Relaxed structures from a DFT study of these cases:
- an O vacancy with added 2 H near the interface of orthorhombic Hf0.5Zr0.5O2(100) on amorphous SiO2
- an O vacancy near the interface of orthorhombic Hf0.5Zr0.5O2(100) on amorphous SiO2

They can include metastable forms and reference structures, such as a clean host or a free molecule. Learned potentials proposed many of the starting structures, and made any amorphous part.

A periodic cell (H2Hf25O173Si37Zr25, charge +4), relaxed in HSE06:
262
Lattice="11.3069 0 0 0.0483 11.343 0 0 0 25.8547" pbc="T T T"
O 2.866 5.985 0.112
O 11.198 10.244 0.062
O 6.749 1.038 0.168
O 4.96 7.638 0.203
O 9.312 1.851 0.285
O 0.339 6.747 0.293
O 7.271 8.829 0.258
O 4.893 4.096 0.42
O 2.454 10.901 0.373
Zr 2.433 1.806 0.924
Zr 9.121 4.084 0.918
Hf 1.092 4.939 0.893
Hf 3.554 9.243 0.97
Zr 4.638 5.83 1.231
Zr 11.286 8.559 1.168
Hf 5.932 2.745 1.347
Zr 6.828 10.668 1.26
Hf 10.466 0.571 1.429
Hf 8.226 7.365 1.37
O 4.249 1.591 1.806
O 8.79 10.721 1.77
O 10.914 3.701 1.855
O 6.576 6.176 1.865
O 1.855 8.445 1.876
O 7.697 3.305 2.431
O 2.03 3.381 2.447
O 5.319 10.096 2.412
O 0.92 1.073 2.496
O 9.898 7.906 2.541
O 3.23 5.575 2.636
O 8.886 5.583 2.585
O 4.163 7.91 2.626
O 11.031 10.2 2.704
O 6.5 1.004 2.75
O 0.713 6.146 2.944
O 5.306 3.986 3.031
O 7.486 8.663 2.964
O 9.802 1.606 3.127
O 3.005 10.751 3.103
Zr 4.594 0.498 3.592
Zr 0.265 2.824 3.585
Zr 7.05 5.087 3.604
Zr 2.419 7.315 3.555
Zr 9.254 9.671 3.683
Hf 5.637 8.587 3.917
Hf 7.964 1.785 3.999
Hf 3.431 4.055 3.972
Hf 10.301 6.281 3.977
Hf 1.242 10.87 3.988
O 3.506 1.969 4.519
O 10.353 4.22 4.548
O 5.84 6.523 4.479
O 1.26 8.776 4.516
O 8.118 11.082 4.559
O 9.587 8.07 5.038
O 5.071 10.329 5.036
O 0.51 1.277 5.115
O 7.327 3.532 5.066
O 2.765 5.798 5.103
O 1.675 3.541 5.223
O 8.463 5.807 5.21
O 3.953 8.07 5.244
O 6.194 1.272 5.344
O 10.709 10.362 5.311
O 4.705 4.249 5.713
O 0.165 6.502 5.735
O 6.976 8.815 5.667
O 9.182 1.99 5.81
O 2.443 11.079 5.777
Zr 9.124 4.06 6.238
Zr 4.597 6.324 6.201
Zr 0.089 8.6 6.227
Zr 6.868 10.86 6.246
Zr 2.308 1.792 6.255
Hf 8.123 7.41 6.525
Hf 10.386 0.598 6.633
Hf 5.889 2.868 6.605
Hf 1.379 5.12 6.605
Hf 3.643 9.656 6.565
O 6.426 6.247 7.129
O 1.935 8.5 7.117
O 4.139 1.768 7.221
O 10.941 3.967 7.235
O 8.679 10.84 7.243
O 9.876 7.965 7.625
O 5.388 10.232 7.646
O 7.648 3.428 7.73
O 3.168 5.638 7.674
O 0.836 1.131 7.779
O 8.782 5.671 7.825
O 2.005 3.381 7.891
O 4.287 7.976 7.861
O 11.063 10.205 7.893
O 6.544 1.136 7.981
O 7.515 8.567 8.326
O 5.307 3.953 8.411
O 0.776 6.265 8.361
O 3.039 10.79 8.404
O 9.783 1.732 8.534
Zr 2.524 7.436 8.801
Zr 9.235 9.692 8.848
Zr 4.724 0.605 8.86
Zr 0.177 2.878 8.912
Zr 6.948 5.245 8.872
Hf 10.194 6.394 9.098
Hf 3.486 4.042 9.204
Hf 5.701 8.684 9.248
Hf 1.218 10.868 9.234
Hf 7.892 1.986 9.296
O 5.679 6.609 9.718
O 1.29 8.808 9.659
O 10.431 4.384 9.906
O 3.556 1.919 9.984
O 8.387 11.315 10.145
O 2.764 5.798 10.197
O 9.613 8.106 10.182
O 5.154 10.459 10.235
O 7.333 3.739 10.404
O 8.425 5.985 10.396
O 10.742 10.332 10.449
O 1.691 3.478 10.483
O 0.453 1.263 10.557
O 6.2 1.467 10.592
O 3.876 8.175 10.611
O 7.051 9.026 10.908
O 4.642 4.296 11.039
O 11.319 6.54 11.019
O 9.141 2.292 11.196
O 2.336 10.923 11.174
Zr 0.148 8.545 11.319
Hf 9.874 0.509 11.471
Zr 2.33 1.613 11.502
Zr 9.071 4.363 11.512
Hf 1.274 5.136 11.505
Zr 4.455 6.379 11.453
Zr 6.589 10.994 11.594
Hf 8.213 7.631 11.805
Hf 5.996 3.086 12.06
O 6.396 6.418 12.143
Hf 3.335 9.471 12.345
O 1.71 8.368 12.38
O 10.982 4.067 12.503
O 9.836 8.738 12.711
O 8.374 11.228 12.727
O 2.594 5.942 12.805
O 3.468 1.094 13.043
O 8.868 5.948 12.998
O 6.092 1.276 13.091
O 5.12 10.44 13.061
O 7.562 3.909 13.176
O 4.575 7.65 13.23
O 1.968 3.352 13.275
O 10.8 11.028 13.385
O 4.664 3.461 13.508
O 7.255 8.345 13.486
Si 6.113 7.248 13.579
H 8.216 0.08 13.664
Si 4.798 0.553 13.81
Si 0.451 3.795 13.895
H 0.019 0.1 14.061
Si 7.904 5.234 14.15
Si 10.222 9.546 14.064
O 2.73 9.844 14.227
Si 3.334 3.526 14.359
Si 2.219 6.028 14.435
O 0.737 5.275 14.485
O 11.141 2.537 14.628
O 6.567 6.064 14.614
O 0.233 8.926 14.685
O 3.23 4.968 15.08
O 2.247 7.412 15.191
Si 1.79 8.972 15.192
O 9.064 9.7 15.153
O 4.802 0.698 15.42
O 2.952 2.416 15.458
O 8.807 5.017 15.456
O 0.32 0.321 15.925
Si 11.073 1.835 16.114
Si 4.149 1.855 16.41
O 9.478 7.414 16.4
O 9.514 1.722 16.465
O 5.122 3.149 16.555
Si 9.114 8.98 16.652
O 1.669 9.571 16.695
Si 9.417 5.833 16.756
O 0.584 2.769 17.124
O 10.828 5.122 17.096
Si 0.46 10.546 17.164
O 7.53 3.079 17.388
O 7.7 9.149 17.425
O 10.364 9.743 17.35
Si 8.768 2.185 17.84
Si 6.065 3.572 17.812
O 3.664 1.413 17.881
Si 11.148 3.865 18.086
O 8.598 5.606 18.093
O 6.089 5.145 18.196
O 0.646 0.107 18.475
O 8.295 0.872 18.615
O 9.835 3.095 18.652
Si 7.026 8.919 18.923
Si 7.325 5.822 19.043
O 5.574 2.695 19.067
O 5.421 9.04 19.191
O 0.775 4.297 19.29
O 7.312 7.394 19.317
Si 4.245 1.831 19.372
O 1.304 6.868 19.646
O 0.659 9.376 19.872
O 7.747 9.987 19.887
Si 8.483 0.043 19.991
Si 0.312 10.931 19.981
O 4.662 0.497 20.143
O 10.07 11.106 20.264
O 3.301 2.663 20.398
O 7.492 5.056 20.444
Si 1.209 5.415 20.351
Si 1.539 8.214 20.517
O 3.083 8.675 20.467
Si 4.681 8.765 20.632
O 2.666 5.103 20.935
O 1.052 0.377 21.123
O 7.971 0.958 21.187
O 5.11 4.335 21.231
O 5.223 7.418 21.349
Si 3.592 3.903 21.436
O 0.193 5.497 21.614
Si 4.694 0.134 21.727
Si 6.61 4.603 21.721
O 5.07 9.91 21.712
O 0.935 7.968 22.008
O 7.244 3.254 22.309
O 3.286 0.395 22.422
Si 7.249 1.656 22.414
O 5.768 1.034 22.529
Si 1.711 0.607 22.564
Si 0.412 6.624 22.764
O 6.525 5.756 22.857
Si 5.495 7.002 22.885
O 3.368 3.654 23.03
O 1.399 2.08 23.162
O 4.115 6.67 23.65
O 10.378 6.718 23.658
O 6.202 8.205 23.737
O 1.226 10.886 23.681
O 8.097 1.352 23.773
O 1.604 6.26 23.785
Si 2.511 2.818 24.112
Si 2.825 6.924 24.608
O 3.321 1.727 24.982
O 2.667 8.447 25.144
Si 10.188 6.409 25.243
Si 5.906 8.663 25.227
Si 7.941 1.865 25.265
Si 1.141 11.073 25.26
O 1.865 3.546 25.479
O 10.682 4.76 25.517
O 7.451 3.365 25.648
O 5.227 10.08 25.635
O 0.6 1.191 25.812
O 8.648 5.862 25.824
O 9.685 7.951 25.847

A periodic cell (H2Hf25O173Si37Zr25, charge +4), relaxed in HSE06:
262
Lattice="11.3069 0 0 0.0483 11.343 0 0 0 25.8547" pbc="T T T"
O 2.877 5.996 0.119
O 11.198 10.262 0.062
O 6.755 1.057 0.175
O 4.966 7.649 0.2
O 9.317 1.877 0.302
O 0.344 6.761 0.301
O 7.275 8.844 0.26
O 4.896 4.11 0.429
O 2.456 10.908 0.375
Zr 2.439 1.819 0.932
Zr 9.126 4.104 0.93
Hf 1.099 4.953 0.897
Hf 3.552 9.242 0.953
Zr 4.644 5.845 1.239
Zr 11.288 8.577 1.168
Zr 6.828 10.684 1.263
Hf 10.471 0.589 1.433
Hf 5.938 2.764 1.357
Hf 8.231 7.382 1.373
O 4.253 1.611 1.818
O 8.791 10.739 1.775
O 10.919 3.725 1.868
O 6.582 6.193 1.872
O 1.858 8.462 1.879
O 7.702 3.326 2.445
O 5.326 10.117 2.423
O 0.921 1.094 2.5
O 2.036 3.397 2.459
O 9.902 7.927 2.544
O 3.233 5.594 2.643
O 8.889 5.603 2.596
O 4.168 7.929 2.624
O 11.036 10.218 2.702
O 6.505 1.025 2.757
O 5.309 4.009 3.04
O 0.717 6.168 2.956
O 7.488 8.679 2.968
O 9.806 1.623 3.135
O 3.009 10.78 3.115
Zr 4.601 0.517 3.599
Zr 0.268 2.846 3.592
Zr 7.052 5.108 3.614
Zr 2.424 7.334 3.559
Zr 9.255 9.694 3.682
Hf 5.639 8.604 3.921
Hf 7.968 1.805 4.007
Hf 3.435 4.077 3.982
Hf 10.304 6.302 3.985
Hf 1.246 10.89 3.987
O 3.517 1.99 4.538
O 5.84 6.542 4.488
O 1.263 8.798 4.52
O 10.36 4.244 4.563
O 8.114 11.101 4.564
O 9.587 8.092 5.045
O 5.072 10.346 5.046
O 0.518 1.297 5.116
O 7.328 3.552 5.078
O 2.765 5.817 5.109
O 1.676 3.562 5.233
O 8.465 5.828 5.223
O 3.953 8.087 5.247
O 10.704 10.389 5.296
O 6.19 1.291 5.356
O 4.707 4.268 5.725
O 0.165 6.526 5.746
O 6.975 8.831 5.676
O 9.187 2.015 5.815
O 2.446 11.098 5.786
Zr 9.124 4.083 6.25
Zr 4.594 6.343 6.213
Zr 0.086 8.63 6.223
Zr 2.315 1.811 6.257
Zr 6.867 10.879 6.253
Hf 8.12 7.43 6.536
Hf 10.395 0.62 6.621
Hf 5.895 2.888 6.618
Hf 1.373 5.143 6.611
Hf 3.646 9.671 6.57
O 6.431 6.263 7.139
O 1.93 8.525 7.123
O 8.68 10.88 7.241
O 4.131 1.806 7.267
O 10.935 3.982 7.259
O 9.875 7.997 7.638
O 7.656 3.438 7.741
O 3.16 5.651 7.671
O 5.386 10.251 7.66
O 0.838 1.154 7.776
O 8.792 5.693 7.848
O 2.002 3.395 7.896
O 4.275 7.99 7.868
O 11.079 10.226 7.854
O 6.542 1.15 7.989
O 7.508 8.595 8.335
O 5.314 3.974 8.416
O 0.766 6.288 8.376
O 3.045 10.815 8.406
O 9.794 1.746 8.552
Zr 2.493 7.468 8.812
Zr 9.244 9.73 8.838
Zr 4.726 0.614 8.876
Zr 0.182 2.891 8.916
Zr 6.96 5.254 8.881
Hf 10.183 6.473 9.133
Hf 3.485 4.052 9.191
Hf 1.22 10.882 9.215
Hf 7.905 1.971 9.31
Hf 5.7 8.684 9.252
O 5.68 6.617 9.719
O 1.271 8.847 9.676
O 10.552 4.459 9.993
O 3.583 1.91 10.084
O 2.756 5.793 10.168
O 9.561 8.176 10.207
O 8.344 11.298 10.171
O 5.118 10.456 10.26
O 7.35 3.73 10.4
O 8.446 5.979 10.412
O 10.716 10.387 10.363
O 1.706 3.461 10.476
O 0.506 1.268 10.552
O 6.209 1.467 10.587
O 3.857 8.165 10.591
O 4.662 4.311 11.018
O 11.301 6.681 11.003
O 6.988 8.994 10.953
O 9.179 2.299 11.222
O 2.381 10.953 11.195
Hf 1.151 5.169 11.38
Zr 4.431 6.353 11.428
Zr 0.098 8.68 11.389
Hf 9.881 0.468 11.54
Zr 2.276 1.629 11.518
Zr 9.067 4.344 11.542
Zr 6.592 10.968 11.59
Hf 8.197 7.61 11.846
Hf 5.977 3.067 12.014
O 6.36 6.37 12.146
O 1.723 8.396 12.348
Hf 3.363 9.421 12.281
O 10.991 4.143 12.537
O 2.442 5.894 12.757
O 9.792 8.584 12.777
O 8.309 11.258 12.757
O 5.961 1.239 13.039
O 8.811 5.891 13.013
O 5.132 10.369 13.121
O 10.832 10.848 13.089
O 7.503 3.859 13.193
O 4.524 7.596 13.208
O 1.919 3.222 13.319
O 3.263 0.81 13.37
O 4.504 3.24 13.371
O 7.203 8.29 13.524
Si 6.065 7.19 13.582
H 8.294 11.245 13.722
H 2.713 0.116 13.862
Si 4.841 0.453 13.907
Si 0.432 3.768 13.923
Si 10.273 9.595 14.002
Si 7.849 5.186 14.17
O 2.71 9.866 14.21
Si 3.286 3.468 14.349
Si 2.198 5.991 14.406
O 11.039 2.526 14.602
O 0.772 5.181 14.618
O 6.491 5.994 14.614
O 0.23 8.886 14.664
O 3.306 4.959 14.96
O 2.265 7.398 15.127
O 9.114 9.773 15.114
Si 1.77 8.952 15.167
O 4.864 0.69 15.496
O 2.974 2.411 15.518
O 8.761 5.016 15.474
O 0.339 0.316 15.951
Si 11.039 1.801 16.08
O 9.446 7.437 16.354
O 9.489 1.679 16.48
Si 4.185 1.874 16.459
O 5.144 3.175 16.567
Si 9.13 9.018 16.605
Si 9.401 5.862 16.745
O 1.679 9.543 16.673
O 0.547 2.782 17.065
O 10.811 5.154 17.087
Si 0.482 10.538 17.156
O 10.383 9.735 17.344
O 7.542 3.117 17.387
O 7.717 9.191 17.398
Si 8.765 2.199 17.84
Si 6.085 3.611 17.825
O 3.702 1.426 17.922
Si 11.144 3.879 18.048
O 8.602 5.644 18.097
O 6.094 5.185 18.199
O 0.717 0.058 18.486
O 8.247 0.92 18.642
O 9.841 3.109 18.638
Si 7.047 8.956 18.9
Si 7.333 5.861 19.046
O 5.594 2.742 19.085
O 5.44 9.077 19.184
O 0.783 4.309 19.251
O 7.321 7.432 19.309
Si 4.284 1.856 19.406
O 1.313 6.876 19.646
O 0.625 9.364 19.944
O 7.774 10.005 19.879
Si 8.491 0.071 19.994
Si 0.33 10.931 19.987
O 4.724 0.53 20.174
O 10.089 11.17 20.225
Si 1.205 5.415 20.332
O 3.321 2.668 20.427
O 7.492 5.09 20.445
O 3.094 8.696 20.443
Si 1.556 8.213 20.53
Si 4.694 8.787 20.619
O 2.656 5.102 20.935
O 1.067 0.385 21.129
O 7.986 0.95 21.22
O 5.108 4.369 21.241
O 5.229 7.436 21.34
Si 3.595 3.922 21.452
O 0.191 5.494 21.602
Si 6.614 4.625 21.721
O 5.075 9.918 21.717
Si 4.719 0.146 21.752
O 1 7.939 22.035
O 7.242 3.267 22.298
O 3.303 0.41 22.43
Si 7.262 1.67 22.43
Si 1.726 0.619 22.566
O 5.788 1.034 22.573
Si 0.431 6.601 22.766
O 6.532 5.776 22.86
Si 5.498 7.02 22.877
O 3.378 3.675 23.047
O 1.414 2.092 23.168
O 4.115 6.685 23.64
O 10.396 6.719 23.659
O 6.203 8.222 23.735
O 1.238 10.899 23.685
O 8.12 1.389 23.787
O 1.608 6.218 23.803
Si 2.52 2.831 24.121
Si 2.827 6.918 24.604
O 3.329 1.74 24.994
O 2.662 8.444 25.138
Si 10.197 6.421 25.245
Si 5.913 8.676 25.226
Si 7.947 1.889 25.279
Si 1.143 11.088 25.262
O 1.871 3.555 25.491
O 10.688 4.772 25.526
O 5.229 10.091 25.639
O 7.453 3.387 25.665
O 0.605 1.206 25.818
O 8.655 5.878 25.83
O 9.692 7.965 25.846

A periodic cell (H2Hf25O173Si37Zr25, charge +3, net moment 1 μB), relaxed in HSE06:
262
Lattice="11.3069 0 0 0.0483 11.343 0 0 0 25.8547" pbc="T T T"
O 2.867 5.984 0.127
O 11.197 10.241 0.066
O 6.743 1.041 0.185
O 4.955 7.64 0.219
O 9.312 1.856 0.29
O 0.343 6.752 0.295
O 7.27 8.83 0.261
O 4.896 4.105 0.418
O 2.452 10.902 0.38
Zr 2.423 1.808 0.943
Zr 9.12 4.087 0.932
Hf 1.091 4.948 0.926
Hf 3.554 9.253 1.002
Zr 11.288 8.559 1.178
Zr 4.638 5.829 1.256
Zr 6.83 10.667 1.276
Hf 10.464 0.575 1.437
Hf 5.923 2.753 1.357
Hf 8.226 7.367 1.379
O 4.244 1.597 1.805
O 8.79 10.725 1.769
O 10.913 3.697 1.858
O 6.579 6.182 1.87
O 1.855 8.443 1.883
O 7.692 3.307 2.434
O 5.316 10.088 2.414
O 0.923 1.072 2.486
O 2.024 3.381 2.46
O 9.899 7.907 2.545
O 3.216 5.571 2.643
O 8.886 5.586 2.587
O 4.159 7.906 2.642
O 11.031 10.203 2.705
O 6.488 1.005 2.759
O 0.71 6.144 2.936
O 5.301 4.005 3.025
O 7.486 8.673 2.961
O 9.8 1.61 3.123
O 3.008 10.745 3.081
Zr 4.589 0.498 3.603
Zr 0.263 2.824 3.602
Zr 7.053 5.093 3.62
Zr 2.42 7.314 3.577
Zr 9.26 9.674 3.696
Hf 5.642 8.588 3.932
Hf 7.959 1.793 4.007
Hf 3.431 4.058 3.992
Hf 10.303 6.282 3.988
Hf 1.246 10.87 3.989
O 3.515 1.975 4.508
O 10.357 4.227 4.541
O 5.841 6.528 4.48
O 1.264 8.778 4.516
O 8.123 11.088 4.551
O 9.59 8.073 5.039
O 5.076 10.335 5.038
O 0.516 1.274 5.084
O 7.32 3.541 5.064
O 2.768 5.803 5.112
O 1.687 3.538 5.244
O 8.473 5.81 5.213
O 3.957 8.076 5.255
O 10.722 10.36 5.308
O 6.21 1.278 5.356
O 4.705 4.258 5.715
O 0.184 6.511 5.724
O 6.982 8.819 5.662
O 9.186 2.006 5.786
O 2.461 11.083 5.758
Zr 4.6 6.333 6.222
Zr 0.094 8.603 6.241
Zr 2.316 1.788 6.276
Zr 9.127 4.064 6.256
Zr 6.879 10.866 6.256
Hf 8.133 7.417 6.538
Hf 10.38 0.613 6.623
Hf 5.878 2.873 6.626
Hf 1.377 5.124 6.625
Hf 3.654 9.671 6.583
O 6.434 6.253 7.121
O 1.94 8.532 7.129
O 4.147 1.761 7.21
O 10.952 3.993 7.208
O 8.69 10.836 7.216
O 9.891 7.957 7.622
O 0.83 1.137 7.702
O 7.636 3.442 7.726
O 3.171 5.652 7.69
O 5.404 10.244 7.654
O 8.78 5.683 7.824
O 1.998 3.395 7.943
O 4.297 7.987 7.863
O 11.05 10.213 7.895
O 6.543 1.158 7.999
O 7.534 8.579 8.313
O 5.286 3.979 8.418
O 0.784 6.283 8.352
O 3.055 10.823 8.399
O 9.78 1.776 8.47
Zr 2.541 7.437 8.817
Zr 4.752 0.614 8.904
Zr 0.17 2.882 8.934
Zr 6.955 5.245 8.874
Zr 9.234 9.702 8.86
Hf 10.212 6.379 9.107
Hf 1.212 10.869 9.201
Hf 7.908 1.99 9.313
Hf 3.47 4.076 9.258
Hf 5.72 8.723 9.255
O 5.709 6.629 9.697
O 1.304 8.801 9.665
O 10.329 4.359 9.84
O 3.582 1.984 9.962
O 8.41 11.339 10.013
O 2.758 5.836 10.248
O 9.661 8.104 10.187
O 5.187 10.476 10.25
O 0.56 1.241 10.331
O 7.324 3.747 10.419
O 8.423 6.008 10.403
O 10.771 10.319 10.491
O 1.661 3.549 10.599
O 3.911 8.207 10.584
O 6.233 1.479 10.651
O 7.084 9.02 10.89
O 0.039 6.497 11.029
O 4.664 4.326 11.053
O 9.168 2.282 11.195
O 2.36 10.908 11.153
Zr 0.191 8.526 11.33
Zr 2.323 1.592 11.441
Zr 4.522 6.421 11.43
Hf 9.784 0.441 11.518
Zr 9.047 4.36 11.494
Hf 1.347 5.212 11.723
Zr 6.669 11.006 11.701
Hf 8.256 7.657 11.801
Hf 5.954 3.108 12.112
O 6.441 6.465 12.153
Hf 3.374 9.5 12.314
O 1.79 8.302 12.37
O 10.937 4.029 12.491
O 8.404 11.1 12.598
O 2.934 5.925 12.822
O 9.908 8.646 12.761
O 3.461 1.173 13.021
O 8.891 5.95 13.023
O 5.1 10.491 13.088
O 6.069 1.339 13.156
O 7.521 3.945 13.184
O 4.637 7.767 13.206
Si 0.394 2.899 13.318
O 1.949 3.451 13.289
O 10.85 10.946 13.384
O 7.311 8.4 13.483
O 4.61 3.576 13.594
Si 6.155 7.324 13.571
Si 4.766 0.605 13.821
O 0.811 5.959 13.854
H 0.118 0.013 14.007
Si 7.884 5.261 14.147
Si 10.249 9.515 14.091
O 2.666 9.989 14.162
Si 2.374 6.261 14.344
H 11.316 6.258 14.288
Si 3.258 3.622 14.42
O 11.042 2.401 14.637
O 6.568 6.131 14.616
O 0.275 8.88 14.731
O 2.96 5.024 15.176
O 2.495 7.581 15.2
Si 1.843 9.074 15.185
O 9.115 9.643 15.202
O 4.731 0.732 15.437
O 2.899 2.47 15.483
O 8.742 5.015 15.483
O 0.29 0.26 15.969
Si 11.018 1.757 16.139
Si 4.099 1.894 16.418
O 9.503 7.366 16.429
O 9.469 1.66 16.511
O 5.075 3.189 16.584
Si 9.155 8.939 16.687
O 1.73 9.61 16.715
Si 9.388 5.79 16.776
O 10.814 5.072 17.043
O 0.544 2.712 17.118
Si 0.478 10.512 17.21
O 7.5 3.069 17.404
O 10.411 9.666 17.415
O 7.742 9.108 17.468
Si 6.042 3.58 17.83
O 3.628 1.441 17.895
Si 8.73 2.167 17.864
Si 11.13 3.83 18.063
O 8.618 5.576 18.145
O 6.097 5.152 18.225
O 0.653 0.094 18.51
O 8.244 0.874 18.664
O 9.812 3.085 18.654
Si 7.044 8.891 18.951
O 5.55 2.705 19.086
Si 7.337 5.803 19.084
O 5.432 8.999 19.195
O 0.749 4.292 19.267
Si 4.224 1.834 19.382
O 7.341 7.373 19.369
O 1.271 6.858 19.644
O 0.667 9.374 19.913
O 7.726 9.974 19.926
Si 8.464 0.03 20.023
Si 0.302 10.925 20.01
O 4.647 0.493 20.139
Si 1.185 5.399 20.341
O 10.054 11.082 20.263
O 3.286 2.654 20.425
O 7.488 5.028 20.48
Si 1.537 8.191 20.527
O 3.087 8.628 20.453
Si 4.681 8.736 20.632
O 2.649 5.093 20.915
O 1.015 0.394 21.151
O 7.978 0.941 21.23
O 5.091 4.34 21.25
O 5.23 7.402 21.365
Si 3.572 3.904 21.451
O 0.189 5.476 21.62
Si 4.675 0.121 21.722
O 5.047 9.896 21.702
Si 6.591 4.59 21.752
O 0.944 7.941 22.017
O 7.21 3.234 22.339
O 3.268 0.387 22.413
Si 7.232 1.636 22.444
O 5.752 1.007 22.533
Si 1.697 0.613 22.583
Si 0.416 6.599 22.777
O 6.515 5.745 22.884
Si 5.489 6.997 22.908
O 3.345 3.668 23.044
O 1.392 2.087 23.176
O 4.106 6.67 23.661
O 10.38 6.705 23.663
O 1.222 10.884 23.692
O 8.081 1.337 23.797
O 1.608 6.244 23.797
O 6.194 8.205 23.75
Si 2.5 2.824 24.135
Si 2.819 6.925 24.631
O 3.313 1.727 24.987
O 2.664 8.449 25.157
Si 5.898 8.665 25.244
Si 7.935 1.866 25.286
Si 10.189 6.408 25.254
Si 1.139 11.071 25.272
O 1.86 3.548 25.501
O 10.684 4.764 25.532
O 5.222 10.084 25.644
O 7.448 3.368 25.654
O 0.595 1.192 25.811
O 8.646 5.863 25.828
O 9.687 7.95 25.85
